Relaxed surfaces of Pd4PSb7 (R3)

Miller indices refer to the conventional cell with roughly a = 9.1 Å, c = 11.1 Å. A slab's termination, or an adsorbate's site, needn't be the most stable one. Unless it was free, the lattice is the bulk crystal's, which may come from another functional.

A (10-11) slab (2 P, 8 Pd and 14 Sb atoms), relaxed in RPBE with the first 12 atoms held:
24
Lattice="6.5349 0 0 -0.1389 6.5334 0 0 0 25.7853" pbc="T T F"
Sb 2.178 1.084 10.404
Sb 5.36 2.677 10.437
Pd 6.268 0.261 11.24
Pd 2.958 3.501 11.392
Sb 0.465 4.367 12.08
Sb 3.695 6.009 12.113
Sb 0.467 1.185 13.672
P 3.653 2.821 13.747
Pd 2.958 0.48 14.477
Pd 5.979 3.566 14.477
Sb 2.09 4.352 15.247
Sb 5.22 6.043 15.328
Sb 1.369 1.261 7.211
P 4.612 2.617 7.911
Pd 0.287 3.516 8.083
Pd 3.67 0.396 8.231
Sb 5.982 5.994 8.619
Sb 2.757 4.331 8.729
Sb 2.534 1.149 17.057
Sb 5.733 2.863 17.089
Pd 0.071 0.369 17.563
Pd 3.241 3.667 17.571
Sb 0.955 4.636 18.549
Sb 4.206 5.957 18.543

A (10-11) slab with H added as an adsorbate (1 H, 2 P, 8 Pd and 14 Sb atoms), relaxed in RPBE with the first 16 atoms held:
25
Lattice="6.5349 0 0 -0.1389 6.5334 0 0 0 25.7853" pbc="T T F"
Sb 0.955 4.636 5.986
Sb 4.206 5.957 5.992
Pd 0.071 0.369 6.972
Pd 3.241 3.667 6.964
Sb 5.733 2.863 7.446
Sb 2.534 1.149 7.479
Sb 5.22 6.043 9.207
Sb 2.09 4.352 9.289
Pd 2.958 0.48 10.058
Pd 5.979 3.566 10.059
P 3.653 2.821 10.788
Sb 0.467 1.185 10.863
Sb 3.695 6.009 12.422
Sb 0.465 4.367 12.455
Pd 2.958 3.501 13.144
Pd 6.268 0.261 13.295
Sb 5.357 2.667 13.961
Sb 2.124 1.082 14.114
Sb 2.439 4.19 15.837
Sb 5.659 5.891 15.843
Pd 3.349 0.257 16.4
Pd 6.409 3.342 16.377
P 4.188 2.496 16.892
Sb 1.014 1.105 17.343
H 4.035 2.746 18.299

A (10-11) slab with H added as an adsorbate (1 H, 2 P, 8 Pd and 14 Sb atoms), relaxed in RPBE with the first 16 atoms held:
25
Lattice="6.5349 0 0 -0.1389 6.5334 0 0 0 25.7853" pbc="T T F"
Sb 1.369 1.261 5.961
P 4.612 2.617 6.661
Pd 0.287 3.516 6.833
Pd 3.67 0.396 6.981
Sb 5.982 5.994 7.369
Sb 2.757 4.331 7.479
Sb 2.178 1.084 9.154
Sb 5.36 2.677 9.187
Pd 6.268 0.261 9.99
Pd 2.958 3.501 10.142
Sb 0.465 4.367 10.83
Sb 3.695 6.009 10.863
Sb 0.467 1.185 12.422
P 3.653 2.821 12.497
Pd 2.958 0.48 13.227
Pd 5.979 3.566 13.227
Sb 2.067 4.351 13.869
Sb 5.187 6.053 14.102
Sb 2.304 1.155 15.794
Sb 5.473 2.816 15.788
Pd 6.377 0.382 16.447
Pd 3.034 3.667 16.351
Sb 0.698 4.57 17.238
Sb 3.935 5.974 17.343
H 0.418 4.175 18.907

A (10-11) slab (2 P, 8 Pd and 14 Sb atoms), relaxed in RPBE with the first 16 atoms held:
24
Lattice="6.5349 0 0 -0.1389 6.5334 0 0 0 25.7853" pbc="T T F"
Sb 0.955 4.636 5.986
Sb 4.206 5.957 5.992
Pd 0.071 0.369 6.972
Pd 3.241 3.667 6.964
Sb 5.733 2.863 7.446
Sb 2.534 1.149 7.479
Sb 5.22 6.043 9.207
Sb 2.09 4.352 9.289
Pd 2.958 0.48 10.058
Pd 5.979 3.566 10.059
P 3.653 2.821 10.788
Sb 0.467 1.185 10.863
Sb 3.695 6.009 12.422
Sb 0.465 4.367 12.455
Pd 2.958 3.501 13.144
Pd 6.268 0.261 13.295
Sb 5.298 2.607 14.023
Sb 2.123 1.115 14.124
Sb 2.764 4.341 15.799
Sb 5.983 5.97 15.912
Pd 3.677 0.397 16.269
Pd 0.306 3.509 16.44
P 4.635 2.616 16.553
Sb 1.377 1.257 17.294

A (10-11) slab with CO added as an adsorbate (1 C, 1 O, 2 P, 8 Pd and 14 Sb atoms), relaxed in RPBE with the first 16 atoms held:
26
Lattice="6.5349 0 0 -0.1389 6.5334 0 0 0 25.7853" pbc="T T F"
Sb 1.369 1.261 5.961
P 4.612 2.617 6.661
Pd 0.287 3.516 6.833
Pd 3.67 0.396 6.981
Sb 5.982 5.994 7.369
Sb 2.757 4.331 7.479
Sb 2.178 1.084 9.154
Sb 5.36 2.677 9.187
Pd 6.268 0.261 9.99
Pd 2.958 3.501 10.142
Sb 0.465 4.367 10.83
Sb 3.695 6.009 10.863
Sb 0.467 1.185 12.422
P 3.653 2.821 12.497
Pd 2.958 0.48 13.227
Pd 5.979 3.566 13.227
Sb 2.029 4.359 13.877
Sb 5.249 6.093 14.207
Sb 2.302 1.1 15.754
Sb 5.434 2.888 15.768
Pd 2.945 3.651 16.28
Pd 6.309 0.436 16.628
Sb 0.673 4.549 17.323
Sb 3.747 5.917 17.468
C 0.029 1.087 18.486
O 0.174 1.359 19.596

A (10-11) slab with CO added as an adsorbate (1 C, 1 O, 2 P, 8 Pd and 14 Sb atoms), relaxed in RPBE with the first 16 atoms held:
26
Lattice="6.5349 0 0 -0.1389 6.5334 0 0 0 25.7853" pbc="T T F"
Sb 0.955 4.636 5.986
Sb 4.206 5.957 5.992
Pd 0.071 0.369 6.972
Pd 3.241 3.667 6.964
Sb 5.733 2.863 7.446
Sb 2.534 1.149 7.479
Sb 5.22 6.043 9.207
Sb 2.09 4.352 9.289
Pd 2.958 0.48 10.058
Pd 5.979 3.566 10.059
P 3.653 2.821 10.788
Sb 0.467 1.185 10.863
Sb 3.695 6.009 12.422
Sb 0.465 4.367 12.455
Pd 2.958 3.501 13.144
Pd 6.268 0.261 13.295
Sb 5.291 2.618 14.022
Sb 2.17 1.057 14.203
Sb 2.524 4.297 15.74
Sb 5.755 6.062 15.867
Pd 0.061 3.581 16.432
P 4.421 2.639 16.51
Pd 3.378 0.366 16.615
Sb 0.924 1.324 17.512
C 3.513 6.294 18.489
O 3.659 5.942 19.576

A (10-11) slab (2 P, 8 Pd and 14 Sb atoms), relaxed in RPBE with the first 16 atoms held:
24
Lattice="6.5349 0 0 -0.1389 6.5334 0 0 0 25.7853" pbc="T T F"
Sb 1.369 1.261 5.961
P 4.612 2.617 6.661
Pd 0.287 3.516 6.833
Pd 3.67 0.396 6.981
Sb 5.982 5.994 7.369
Sb 2.757 4.331 7.479
Sb 2.178 1.084 9.154
Sb 5.36 2.677 9.187
Pd 6.268 0.261 9.99
Pd 2.958 3.501 10.142
Sb 0.465 4.367 10.83
Sb 3.695 6.009 10.863
Sb 0.467 1.185 12.422
P 3.653 2.821 12.497
Pd 2.958 0.48 13.227
Pd 5.979 3.566 13.227
Sb 2.035 4.369 13.908
Sb 5.188 6.034 14.132
Sb 2.53 1.195 15.786
Sb 5.724 2.88 15.839
Pd 3.231 3.719 16.246
Pd 0.081 0.412 16.332
Sb 0.965 4.672 17.261
Sb 4.203 5.988 17.261
